Relaxed structures: amorphous SiO2/HfO2 with an oxide layer of 50% Po and 50% Y

Each slab has the added oxide between SiO2 below and HfO2 above. Learned potentials melted, quenched and relaxed it. DFT then relaxed only its middle, for up to 12 steps.

A slab (Hf24O110Po4Si24Y4), relaxed in r2SCAN:
166
Lattice="10.5 0 0 0 10.5 0 0 0 30" pbc="T T F"
O 9.397 2.346 5.497
O 0.727 4.237 5.53
O 8.346 4.826 5.504
Si 9.644 3.925 5.899
O 1.41 1.772 5.967
O 10.32 10.194 5.988
O 6.551 6.678 6.11
O 3.377 3.662 6.174
Si 10.37 1.303 6.283
Si 1.814 3.294 6.377
O 2.364 9.515 6.492
Si 7.235 5.285 6.62
O 4.699 8.564 6.716
O 6.019 4.172 6.766
Si 0.819 9.331 6.943
O 4.219 6.012 7.035
Si 5.361 7.169 7.103
Si 4.443 4.417 7.158
O 0.429 7.787 7.271
O 9.6 4.135 7.486
Si 3.451 9.07 7.62
O 9.992 1.498 7.864
O 1.483 3.366 7.975
O 7.773 5.666 8.13
O 0.869 9.965 8.443
O 2.749 7.837 8.458
Si 0.24 4.218 8.604
Si 1.226 7.245 8.619
O 5.928 7.349 8.63
O 4.053 10.207 8.623
O 4.112 3.984 8.683
O 0.948 5.666 8.716
Si 10.428 0.563 9.118
Si 7.238 6.666 9.286
O 8.39 7.741 9.668
O 6.534 0.209 9.791
Si 4.915 0.352 9.835
O 9.118 10.398 9.774
O 4.681 1.926 9.965
O 10.197 3.746 10.033
O 0.532 7.824 10.002
Si 3.952 3.344 10.144
O 0.919 1.08 10.246
Si 7.892 0.564 10.602
O 6.816 5.876 10.607
O 8.325 2.13 10.713
O 2.46 3.047 10.738
Si 9.601 7.632 10.75
O 4.338 10.201 11.197
Si 9.481 3.082 11.327
O 4.551 4.302 11.264
Si 1.578 1.908 11.436
O 9.532 6.161 11.392
O 7.824 0.064 12.125
O 9.408 8.558 12.062
O 0.247 2.454 12.222
O 8.726 4.037 12.361
Po 5.94 5.325 12.362
O 2.407 0.981 12.521
Si 3.948 0.32 12.629
Si 9.14 5.553 12.843
O 4.88 7.034 12.943
O 4.927 1.513 13.094
Si 8.715 9.63 13.123
O 3.995 9.544 13.613
O 10.47 5.738 13.731
O 7.797 5.99 13.654
O 10.106 10.248 13.748
Si 4.356 8.003 14.126
O 5.719 3.892 14.207
Po 1.009 8.463 14.181
O 7.805 9.109 14.302
Si 5.31 2.34 14.465
Y 0.62 1.503 14.837
O 2.905 7.547 14.751
O 9.23 2.407 14.917
O 1.463 3.616 15.024
O 6.613 1.539 15.084
O 3.997 2.231 15.404
O 1.666 9.89 15.428
O 5.266 8.135 15.456
O 0.082 7.557 15.687
Y 6.721 5.371 15.785
Si 7.972 2.189 15.881
Po 10.353 5.447 15.858
Y 6.832 9.748 16.156
Po 2.741 3.422 16.574
O 7.526 3.564 16.555
Y 3.318 8.956 16.716
O 8.291 0.895 16.836
O 8.471 6.228 16.829
O 1.526 1.761 16.929
O 1.567 5.665 16.93
O 5.048 5.433 17.034
O 4.903 10.43 16.964
O 7.086 9.612 18.41
O 3.203 7.496 18.534
O 10.191 4.854 18.635
O 2.921 10.096 18.584
O 3.326 2.175 18.691
O 10.216 10.114 18.661
Hf 4.817 0.747 18.795
O 6.581 1.814 18.794
O 10.066 2.105 18.791
O 6.645 6.961 18.813
O 10.244 7.382 18.792
Hf 8.446 0.692 18.949
Hf 1.299 0.887 18.942
O 3.06 4.871 18.851
Hf 4.757 6.068 18.857
Hf 8.584 6.178 18.867
Hf 1.361 5.995 19.044
O 8.143 4.5 19.99
O 5.135 4.501 20.101
Hf 10.052 3.475 20.198
Hf 6.715 8.555 20.162
Hf 3.126 8.726 20.25
O 4.972 9.784 20.161
Hf 6.623 3.166 20.296
Hf 3.175 3.437 20.283
Hf 10.191 8.776 20.265
O 1.312 4.554 20.523
O 8.407 9.825 20.51
O 1.411 9.877 20.527
O 1.468 2.062 20.615
O 4.844 2.021 20.74
O 8.399 2.026 20.707
O 1.52 7.313 20.674
O 4.829 7.317 20.679
O 8.446 7.291 20.666
O 3.159 3.191 22.351
O 6.659 3.192 22.352
O 10.153 3.195 22.353
O 3.159 8.442 22.363
O 6.66 8.444 22.364
O 10.152 8.446 22.365
O 3.161 0.664 22.549
O 6.662 0.664 22.552
O 10.16 0.666 22.552
O 3.161 5.917 22.555
O 6.663 5.918 22.556
O 10.162 5.919 22.559
Hf 1.411 1.78 22.834
Hf 4.912 1.779 22.834
Hf 8.41 1.782 22.837
Hf 1.411 7.032 22.848
Hf 4.913 7.031 22.848
Hf 8.411 7.035 22.852
Hf 3.161 4.442 23.937
Hf 6.662 4.441 23.939
Hf 10.161 4.443 23.94
Hf 3.161 9.698 23.943
Hf 6.661 9.697 23.946
Hf 10.16 9.699 23.947
O 1.41 3.149 24.305
O 4.911 3.148 24.306
O 8.409 3.15 24.312
O 1.408 8.403 24.318
O 4.91 8.402 24.32
O 8.408 8.403 24.326
O 1.412 0.345 24.365
O 4.91 0.344 24.366
O 8.411 0.346 24.368
O 1.414 5.59 24.371
O 4.911 5.588 24.37
O 8.413 5.59 24.372

A slab (Hf24O110Po4Si24Y4), relaxed in r2SCAN:
166
Lattice="10.5 0 0 0 10.5 0 0 0 29" pbc="T T F"
O 6.332 1.3 5.033
O 9.19 0.723 5.053
O 3.861 0.31 5.196
O 1.359 10.039 5.279
O 3.289 8.157 5.46
O 3.444 5.372 5.612
Si 7.74 1.018 5.807
Si 2.856 9.693 5.842
Si 10.483 0.13 5.925
Si 4.929 1.329 5.886
O 4.402 2.863 5.966
Si 3.821 6.833 6.239
O 5.456 6.79 6.256
O 7.414 4.981 6.526
O 1.947 3.514 6.612
Si 3.469 4.04 6.562
O 8.003 7.577 6.622
O 7.447 10.14 6.589
O 0.426 1.409 6.795
O 7.867 2.301 6.794
O 9.841 3.925 6.76
O 9.927 9.384 6.798
Si 6.879 6.454 6.95
Si 0.567 2.962 7.186
Si 8.284 3.799 7.221
Si 8.409 9.022 7.227
O 5.157 0.792 7.42
O 3.045 9.826 7.472
O 3.082 6.84 7.717
O 3.98 4.497 8.067
O 5.314 8.679 8.24
Si 4.472 10.071 8.246
O 6.716 6.516 8.57
O 0.556 2.949 8.804
O 8.104 3.951 8.813
O 8.279 9.181 8.819
Si 3.379 5.742 8.889
Si 5.682 7.484 9.323
O 2.081 5.149 9.645
O 4.181 0.114 9.731
O 5.868 2.682 9.846
O 4.462 6.539 9.847
Si 0.965 3.995 9.979
Si 7.268 3.253 10.086
Si 8.206 8.644 10.303
O 10.162 4.888 10.422
O 9.347 7.508 10.443
O 6.627 8.084 10.601
O 8.38 2.124 10.697
O 1.481 3.083 11.211
O 7.311 4.418 11.324
Si 9.957 6.247 11.252
O 8.436 9.888 11.299
Si 3.863 10.3 11.261
O 3.865 8.71 11.462
O 0.023 0.864 11.607
Si 8.89 0.956 11.611
O 2.623 0.706 11.834
O 0.922 6.561 11.888
Si 1.338 1.72 12.08
O 5.099 0.212 12.357
O 8.921 6.126 12.502
Si 7.586 5.179 12.675
Y 5.416 8.138 12.797
O 8.457 1.034 13.207
O 6.401 6.088 13.311
Si 1.583 6.158 13.293
O 3.073 5.663 13.466
O 1.225 2.102 13.627
O 4.554 2.953 13.657
O 8.29 4.131 13.846
O 7.589 8.738 13.968
Po 4.351 0.919 14.133
O 0.549 5.125 14.128
O 1.429 7.595 14.149
Po 9.379 9.796 14.123
O 3.886 8.937 14.216
Si 9.608 4.594 14.746
Si 2.408 8.8 14.827
O 1.566 10.166 14.811
O 6.077 0.807 14.997
Po 4.248 4.386 15.026
Y 7.657 2.193 15.341
O 9.351 0.646 15.599
Y 0.92 1.644 15.687
O 9.228 5.829 15.687
Po 7.492 7.42 15.711
O 9.763 3.337 15.775
O 2.693 3.412 15.984
O 6.005 3.651 16.02
O 9.399 8.462 15.963
Y 0.625 6.775 16.188
O 6.036 8.653 16.234
O 2.402 8.208 16.327
O 7.831 2.38 17.71
O 0.791 5.073 17.698
O 0.823 2.475 17.849
O 4.26 5.008 17.761
O 0.768 10.252 17.824
O 7.782 4.892 17.932
O 7.872 7.583 17.857
O 4.176 10.241 17.881
O 4.266 2.502 18.019
O 7.733 10.131 17.987
Hf 2.587 3.758 18.146
Hf 5.995 3.789 18.135
Hf 9.511 3.798 18.132
O 0.638 7.723 18.089
O 4.24 7.758 18.129
Hf 5.887 9.072 18.226
Hf 2.537 9.015 18.273
Hf 9.482 9.115 18.265
Hf 0.78 1.137 19.432
Hf 7.735 1.14 19.4
Hf 4.232 1.126 19.454
Hf 0.778 6.33 19.527
Hf 4.269 6.34 19.46
Hf 7.764 6.333 19.467
O 2.508 5.224 19.617
O 9.568 5.232 19.631
O 5.988 5.25 19.631
O 2.478 0.012 19.725
O 5.965 0.061 19.688
O 9.533 0.056 19.698
O 6.119 2.568 19.836
O 9.502 2.585 19.791
O 2.466 2.555 19.867
O 2.446 7.768 19.923
O 6.111 7.784 19.876
O 9.424 7.819 19.912
O 0.761 1.407 21.56
O 4.257 1.408 21.562
O 7.76 1.408 21.561
O 0.761 6.659 21.565
O 4.258 6.657 21.566
O 7.757 6.66 21.565
O 0.758 3.929 21.753
O 4.259 3.93 21.758
O 7.759 3.93 21.756
O 0.758 9.179 21.756
O 4.262 9.182 21.755
O 7.758 9.18 21.759
Hf 2.508 2.812 22.046
Hf 6.008 2.813 22.046
Hf 9.509 2.812 22.046
Hf 2.51 8.062 22.049
Hf 9.509 8.062 22.05
Hf 6.007 8.061 22.051
Hf 0.759 0.147 23.142
Hf 4.26 0.147 23.143
Hf 7.759 0.145 23.144
Hf 0.759 5.395 23.144
Hf 4.258 5.396 23.147
Hf 7.759 5.396 23.145
O 2.507 1.436 23.518
O 6.01 1.43 23.513
O 9.508 1.432 23.514
O 2.508 6.686 23.521
O 6.006 6.681 23.521
O 9.509 6.683 23.519
O 2.506 4.244 23.572
O 6.01 4.241 23.575
O 9.509 4.242 23.573
O 2.51 9.496 23.571
O 6.008 9.49 23.58
O 9.509 9.492 23.576

A slab (Hf24O110Po4Si24Y4), relaxed in r2SCAN:
166
Lattice="10.5 0 0 0 10.5 0 0 0 29" pbc="T T F"
O 3.067 4.83 5.022
O 5.625 4.54 5.142
O 4.667 7.1 5.091
O 2.52 8.545 5.218
O 5.421 1.825 5.403
O 1.335 2.779 5.432
Si 4.436 5.567 5.536
O 4.965 9.688 5.535
O 0.708 10.421 5.475
O 0.04 7.7 5.552
O 9.241 5.176 5.663
Si 4.02 8.399 5.827
O 3.071 0.876 5.924
O 7.597 3.036 5.902
Si 1.106 8.886 5.935
Si 1.522 1.25 6.038
Si 5.995 3.208 6.007
Si 2.011 4.146 6.064
Si 4.64 0.647 6.169
Si 10.241 6.297 6.33
O 1.077 5.396 6.518
Si 8.636 4.002 6.632
O 4.352 5.691 7.157
O 9.753 3.099 7.373
O 2.792 3.655 7.418
O 5.402 3.393 7.532
O 3.855 8.33 7.457
O 1.115 1.322 7.583
O 1.316 8.785 7.562
O 9.558 6.74 7.75
O 5.012 0.699 7.753
O 7.817 4.798 7.788
Si 4.153 4.334 8.016
Si 10.461 2.067 8.391
Si 2.661 8.774 8.479
Si 8.626 5.834 8.718
O 9.47 0.898 8.833
O 2.918 10.219 9.085
Si 4.237 0.637 9.24
O 0.544 2.944 9.631
O 4.31 4.696 9.551
O 7.612 6.741 9.555
O 2.654 7.656 9.646
O 8.045 9.375 9.653
O 9.39 4.977 9.832
Si 8.573 0.365 10.047
O 3.654 1.967 9.996
O 1.402 5.444 10.21
Si 0.251 4.328 10.416
Si 7.51 8.076 10.433
O 5.144 10.473 10.411
O 7.529 1.45 10.485
Si 1.663 6.965 10.716
O 0.302 7.875 10.729
O 5.969 8.129 10.781
Si 4.528 4.641 11.143
O 9.589 0.073 11.342
O 5.972 3.914 11.532
Si 3.194 2.179 11.62
Si 5.347 9.372 11.617
O 3.298 3.814 11.773
O 4.618 6.117 11.759
O 8.311 7.853 11.878
O 1.702 1.702 12.028
O 10.357 4.068 11.954
Y 6.365 1.59 12.27
Po 7.728 4.743 12.317
O 2.214 6.941 12.269
O 4.03 8.72 12.312
Po 10.024 8.851 12.405
O 4.282 1.525 12.564
O 6.397 9.991 12.648
Si 3.788 7.146 12.709
Po 10.338 2.104 12.924
O 8.061 2.924 13.042
O 6.893 5.331 13.959
O 9.989 0.18 14.165
O 4.16 6.882 14.231
O 0.292 3.239 14.524
O 10.159 8.044 14.801
Y 5.775 6.135 15.588
O 9.909 5.432 15.725
Si 10.182 3.786 15.94
Si 10.451 6.944 15.957
Po 2.978 8.831 16.026
Hf 9.915 9.863 15.994
O 7.225 7.65 16.152
O 7.968 0.065 16.339
O 8.767 3.096 16.317
O 4.521 10.17 16.261
O 1.329 10.123 16.361
O 1.485 6.906 16.463
O 4.627 7.583 16.713
Hf 6.337 9.407 16.68
O 5.999 2.442 16.954
O 0.806 3.334 17.021
O 9.859 7.939 17.215
Hf 7.842 1.956 17.683
O 9.878 0.474 18.063
O 2.825 8.557 18.118
O 6.091 5.745 18.238
O 6.375 0.346 18.323
Y 8.062 7.002 18.334
O 2.843 1.332 18.407
Hf 4.868 1.863 18.497
Hf 0.863 1.968 18.474
O 10.016 5.801 18.48
O 6.292 8.396 18.451
O 2.853 6.007 18.567
Hf 1.108 7.118 18.597
Hf 4.542 7.256 18.756
O 9.402 2.879 18.994
O 6.775 2.83 19.294
O 4.336 3.562 19.457
O 0.777 8.69 19.739
O 1.272 3.457 19.817
O 8.3 8.607 19.836
Y 2.789 10.037 19.848
Hf 6.202 4.575 19.916
Hf 9.923 4.516 19.967
Hf 6.412 9.757 20.036
Hf 9.73 10.027 19.965
Hf 2.813 4.694 20.051
O 4.567 8.651 20.179
O 8.04 5.517 20.278
O 0.907 0.792 20.374
O 4.766 0.757 20.351
O 8.039 0.59 20.502
O 4.605 5.913 20.483
O 1.091 5.958 20.465
O 2.82 4.746 22.105
O 6.32 4.747 22.103
O 9.823 4.748 22.104
O 2.82 9.996 22.103
O 6.322 9.997 22.101
O 9.822 9.998 22.102
O 2.822 2.024 22.297
O 6.321 2.024 22.296
O 9.823 2.025 22.297
O 2.822 7.273 22.3
O 6.323 7.273 22.296
O 9.822 7.274 22.297
Hf 1.071 0.911 22.587
Hf 4.571 0.911 22.586
Hf 8.072 0.911 22.585
Hf 1.071 6.16 22.589
Hf 4.571 6.16 22.588
Hf 8.072 6.16 22.588
Hf 2.822 3.495 23.688
Hf 6.322 3.496 23.687
Hf 9.822 3.496 23.686
Hf 2.823 8.746 23.688
Hf 6.322 8.746 23.684
Hf 9.822 8.747 23.687
O 1.073 2.349 24.111
O 8.071 2.349 24.11
O 4.572 2.35 24.111
O 1.069 4.791 24.063
O 4.571 4.792 24.063
O 8.071 4.789 24.06
O 1.072 7.6 24.113
O 4.573 7.601 24.11
O 8.072 7.599 24.112
O 1.069 10.041 24.061
O 4.572 10.042 24.06
O 8.07 10.04 24.058

A slab (Hf24O110Po4Si24Y4), relaxed in r2SCAN:
166
Lattice="10.5 0 0 0 10.5 0 0 0 29" pbc="T T F"
O 4.816 9.271 5.128
O 5.303 1.534 5.255
O 7.318 10.379 5.34
O 2.946 6.941 5.352
O 1.127 8.597 5.442
O 5.71 4.229 5.556
Si 5.718 0.02 5.702
O 1.994 0.681 5.772
O 5.503 6.865 5.836
Si 4.252 7.87 5.844
O 0.053 6.23 5.919
Si 1.434 7.113 6.037
O 9.991 10.393 6.046
Si 5.011 2.874 6.137
O 3.381 3.003 6.103
O 7.854 5.862 6.054
O 0.699 2.908 6.212
O 8.59 2.023 6.329
Si 6.28 5.552 6.343
Si 1.025 9.971 6.271
Si 8.499 0.38 6.352
Si 2.096 2.129 6.528
Si 9.253 5.872 6.887
Si 9.8 2.844 7.059
O 5.594 0.103 7.325
O 3.852 8.416 7.311
O 9.397 4.352 7.425
O 5.571 2.79 7.681
O 1.685 7.072 7.657
O 1.512 9.627 7.801
O 8.112 10.235 7.795
O 6.005 5.307 7.944
O 2.183 1.842 8.132
O 9.069 6.907 8.15
Si 2.499 8.381 8.193
O 10.091 1.973 8.396
Si 6.66 10.375 8.507
Si 5.738 3.947 8.82
Si 0.968 1.76 9.227
O 6.82 1.235 9.437
O 4.405 3.853 9.706
Si 9.068 7.188 9.711
O 6.339 9.244 9.666
O 2.766 8.426 9.778
O 6.983 3.906 9.875
O 1.009 0.386 10.08
O 8.712 8.665 10.229
O 7.963 6.225 10.335
O 0.053 6.978 10.32
O 0.808 2.918 10.395
O 3.478 6.059 10.423
Si 7.258 1.566 10.982
Si 4.243 4.779 11.027
Si 7.148 5.054 11.035
Si 3.203 7.506 11.049
Si 7.357 9.15 10.992
O 8.68 2.417 11.098
O 5.662 5.431 11.495
O 7.659 0.104 11.606
Si 10.195 2.673 11.567
Si 1.108 0.115 11.685
Si 0.382 7.519 11.809
O 6.049 2.111 11.874
O 1.922 7.111 12.049
O 0.413 9.147 12.027
O 4.173 8.206 12.1
O 3.613 3.941 12.23
O 2.596 0.3 12.255
O 0.145 1.293 12.346
O 7.046 8.194 12.263
O 7.918 4.784 12.421
O 10.313 3.926 12.619
O 9.951 6.626 12.821
Y 4.177 1.871 12.912
Si 9.308 5.118 13.151
Po 2.831 8.736 13.895
O 2.427 2.779 14.258
Po 2.692 4.84 14.348
Po 6.587 7.792 14.268
O 9.108 5.189 14.728
Po 9.961 1.61 14.879
O 1.358 7.541 14.883
O 4.296 7.75 14.931
O 0.961 0.255 14.995
O 4.958 1.892 14.961
O 3.55 10.31 15.027
O 6.338 9.565 15.096
O 4.286 4.713 15.436
O 8.446 7.775 15.361
O 7.998 2.937 15.455
O 8.504 0.396 15.56
Hf 10.276 6.675 15.648
O 1.134 4.928 15.698
Hf 2.516 1.403 15.782
Hf 6.656 1.432 15.8
O 0.577 2.317 16.445
Y 4.568 9.205 16.837
Hf 8.129 4.085 17.072
Y 8.145 9.181 17.181
O 2.925 2.732 17.28
O 10.327 7.857 17.299
O 6.245 0.207 17.382
O 6.631 5.358 17.443
O 9.818 5.38 17.367
O 2.699 0.183 17.502
O 6.55 2.694 17.514
Y 4.647 4.223 17.572
O 6.127 7.998 17.649
Hf 1.05 4.019 17.719
O 2.677 5.222 17.766
O 10.012 10.399 17.765
O 2.949 8.088 17.85
Hf 1.198 9.257 18.095
O 9.248 2.976 18.263
Hf 6.594 6.655 19.032
Hf 6.162 1.338 19.122
Hf 9.946 1.346 19.129
Hf 2.937 1.533 19.104
Hf 2.7 6.608 19.148
Hf 9.833 6.685 19.116
O 8.265 7.929 19.053
O 1.187 2.606 19.188
O 4.608 2.697 19.281
O 4.658 5.829 19.447
O 0.979 5.33 19.545
O 1.023 7.892 19.54
O 1.225 0.119 19.638
O 4.59 0.13 19.567
O 8.056 0.551 19.555
O 8.183 5.41 19.601
O 2.867 1.363 21.238
O 6.363 1.36 21.24
O 9.867 1.359 21.244
O 2.869 6.613 21.246
O 6.364 6.61 21.249
O 9.864 6.609 21.249
O 2.861 4.087 21.441
O 6.363 4.085 21.44
O 9.867 4.082 21.439
O 2.863 9.338 21.444
O 6.365 9.332 21.439
O 9.864 9.334 21.435
Hf 1.114 5.198 21.733
Hf 4.613 5.2 21.734
Hf 8.116 5.199 21.731
Hf 1.113 10.45 21.725
Hf 4.616 10.447 21.726
Hf 8.114 10.448 21.725
Hf 2.864 2.61 22.826
Hf 6.362 2.612 22.824
Hf 9.865 2.613 22.826
Hf 2.864 7.863 22.83
Hf 6.365 7.861 22.83
Hf 9.865 7.865 22.828
O 1.122 1.317 23.198
O 4.616 1.317 23.198
O 8.107 1.32 23.196
O 1.121 6.57 23.202
O 4.615 6.567 23.208
O 8.116 6.569 23.204
O 1.112 3.757 23.259
O 4.61 3.757 23.254
O 8.116 3.759 23.251
O 1.11 9.01 23.253
O 4.616 9.007 23.252
O 8.115 9.011 23.252

A slab (Hf24O110Po4Si24Y4), relaxed in r2SCAN:
166
Lattice="10.5 0 0 0 10.5 0 0 0 29" pbc="T T F"
O 3.835 1.949 5.061
O 5.42 7.312 5.06
O 4.566 9.791 5.143
O 7.179 9.641 5.221
O 4.214 4.76 5.308
O 2.009 0.063 5.494
O 2.869 7.014 5.598
O 0.617 8.298 5.551
Si 5.799 8.831 5.626
O 9.753 10.49 5.553
Si 3.579 0.453 5.704
O 0.619 5.64 5.687
Si 4.319 6.324 5.803
O 7.817 1.751 5.91
Si 3.627 3.347 5.907
Si 8.202 0.136 6.033
Si 0.658 9.84 6.049
O 2.006 3.444 6.084
Si 1.352 7.005 6.147
O 9.778 3.491 6.195
Si 0.667 4.243 6.517
Si 8.435 2.931 6.895
O 5.976 8.555 7.219
O 3.978 0.544 7.282
O 4.425 3.103 7.302
O 7.401 4.099 7.418
O 4.625 6.351 7.406
O 8.092 10.269 7.628
O 0.725 9.852 7.658
O 1.272 7.04 7.781
Si 4.677 1.736 8.141
O 0.771 4.534 8.116
Si 5.634 7.336 8.232
O 8.822 2.155 8.262
O 6.238 1.427 8.465
Si 7.788 0.97 8.676
O 6.863 6.361 8.681
Si 7.047 4.77 8.863
Si 1.235 5.887 8.934
Si 1.171 9.676 9.189
O 3.883 2.007 9.543
O 2.795 6.039 9.452
O 4.83 7.887 9.498
O 1.716 0.616 9.626
O 5.748 4.066 9.589
O 2.321 8.638 9.636
O 8.263 4.702 9.922
Si 3.352 7.46 10.015
O 10.337 9.249 10.044
O 8.171 0.392 10.163
O 0.309 6.205 10.171
Si 2.831 1.315 10.566
Si 9.329 10.112 11.024
Si 5.279 3.966 11.158
O 3.631 0.296 11.508
O 1.909 2.281 11.548
Si 8.078 4.603 11.524
O 3.846 4.677 11.469
O 3.557 7.316 11.614
O 10.362 0.606 11.786
O 8.461 3.065 11.829
O 6.486 4.839 11.916
O 5.324 2.619 12.044
Y 10.338 7.173 11.968
O 8.831 8.974 12.065
O 8.875 5.651 12.439
Si 3.39 5.916 12.443
Si 0.882 1.559 12.58
Po 5.296 0.431 12.819
O 1.879 6.066 13.041
Si 8.711 2.489 13.324
O 8.137 0.995 13.395
O 10.388 2.543 13.462
O 1.757 0.833 13.728
O 4.437 5.777 13.661
O 3.97 9.706 13.882
O 10.154 7.207 14.194
Y 5.633 3.836 14.269
O 5.196 1.597 14.441
O 8.014 3.507 14.37
O 1.542 8.851 14.534
Po 8.546 9.601 14.484
O 6.54 9.722 14.465
Si 2.53 10.121 14.554
Y 8.762 5.681 14.879
Po 5.397 7.372 14.926
Hf 1.471 6.832 14.961
O 6.545 5.685 15.09
O 0.447 4.912 15.334
O 3.017 3.923 15.563
O 3.415 7.276 15.614
O 7.954 7.872 15.661
Po 1.154 3.085 15.773
O 2.81 0.274 16.011
O 8.41 0.399 16.113
Y 6.14 0.906 16.396
O 5.62 3.193 16.38
O 5.452 7.536 16.979
O 9.092 5.896 17.141
O 1.433 6.848 17.068
O 9.866 2.934 17.212
Hf 3.971 3.573 17.384
O 0.59 0.002 17.666
O 2.144 2.608 17.667
Hf 3.378 7.429 17.724
Hf 7.589 7.54 17.66
Hf 9.295 1.07 17.768
O 3.915 5.51 17.914
O 6.799 9.488 17.853
Hf 2.62 0.575 18.004
O 4.589 1.52 18.097
O 7.507 2.165 18.074
O 6.851 5.597 18.055
Hf 8.42 4.22 18.258
O 3.807 9.421 18.252
Hf 0.135 6.478 18.581
O 9.445 8.077 18.602
O 9.911 4.788 19.316
O 4.598 3.756 19.428
Hf 5.583 9.137 19.435
Hf 5.991 2.262 19.506
Hf 5.444 5.656 19.48
Hf 0.26 9.523 19.541
O 9.284 0.307 19.564
O 4.365 7.36 19.564
O 1.436 7.653 19.629
O 6.871 7.537 19.766
O 1.881 0.27 19.885
O 7.128 3.968 19.94
O 6.419 0.41 20.025
O 0.494 2.213 21.583
O 5.74 2.229 21.582
O 0.498 5.716 21.584
O 5.743 5.719 21.582
O 0.491 9.222 21.578
O 5.742 9.217 21.575
O 3.019 2.223 21.781
O 8.268 2.223 21.777
O 3.022 5.72 21.778
O 8.274 5.717 21.771
O 3.019 9.222 21.77
O 8.265 9.218 21.781
Hf 1.903 0.471 22.064
Hf 7.156 0.471 22.063
Hf 1.906 3.971 22.069
Hf 7.152 3.971 22.067
Hf 1.906 7.471 22.061
Hf 7.155 7.466 22.063
Hf 4.49 2.223 23.168
Hf 9.74 2.218 23.165
Hf 4.491 5.721 23.167
Hf 9.739 5.717 23.165
Hf 4.489 9.22 23.158
Hf 9.742 9.218 23.163
O 0.533 0.466 23.537
O 5.782 0.472 23.53
O 0.532 3.966 23.539
O 5.783 3.974 23.542
O 0.533 7.473 23.531
O 5.783 7.471 23.534
O 3.342 0.469 23.589
O 8.593 0.472 23.591
O 3.342 3.974 23.599
O 8.592 3.971 23.593
O 3.342 7.475 23.588
O 8.593 7.464 23.591
